Relaxed crystal structures

Pt5SnSb (P4/mmm), relaxed in r2SCAN:
{"group": "P4/mmm", "cell": {"a": 4.014, "c": 7.642}, "sites": [["Pt", "1a", 0, 0, 0], ["Pt", "4i", 0, 0.5, 0.2647], ["Sn", "1c", 0.5, 0.5, 0], ["Sb", "1b", 0, 0, 0.5]]}

HfPt5Ge (P4/mmm), relaxed in r2SCAN:
{"group": "P4/mmm", "cell": {"a": 4.029, "c": 7.017}, "sites": [["Pt", "1a", 0, 0, 0], ["Pt", "4i", 0, 0.5, 0.2807], ["Hf", "1c", 0.5, 0.5, 0], ["Ge", "1b", 0, 0, 0.5]]}

ThPt5Si (P4/mmm), relaxed in r2SCAN:
{"group": "P4/mmm", "cell": {"a": 4.105, "c": 7.224}, "sites": [["Pt", "1a", 0, 0, 0], ["Pt", "4i", 0, 0.5, 0.3031], ["Th", "1c", 0.5, 0.5, 0], ["Si", "1b", 0, 0, 0.5]]}

TiPt5Si (P4/mmm), relaxed in r2SCAN:
{"group": "P4/mmm", "cell": {"a": 3.925, "c": 6.964}, "sites": [["Ti", "1a", 0, 0, 0], ["Pt", "4i", 0, 0.5, 0.286], ["Pt", "1c", 0.5, 0.5, 0], ["Si", "1b", 0, 0, 0.5]]}

TiPt5Si (Cm), relaxed in r2SCAN:
{"group": "Cm", "cell": {"a": 8.87, "b": 3.651, "c": 6.795, "beta": 103.74}, "sites": [["Ti", "2a", 0, 0, 0], ["Pt", "2a", 0.4443, 0, 0.2451], ["Si", "2a", 0.811, 0, 0.6128], ["Pt", "2a", 0.2665, 0, 0.8415], ["Pt", "2a", 0.7096, 0, 0.1127], ["Pt", "2a", 0.1853, 0, 0.4139], ["Pt", "2a", 0.5168, 0, 0.6576]]}
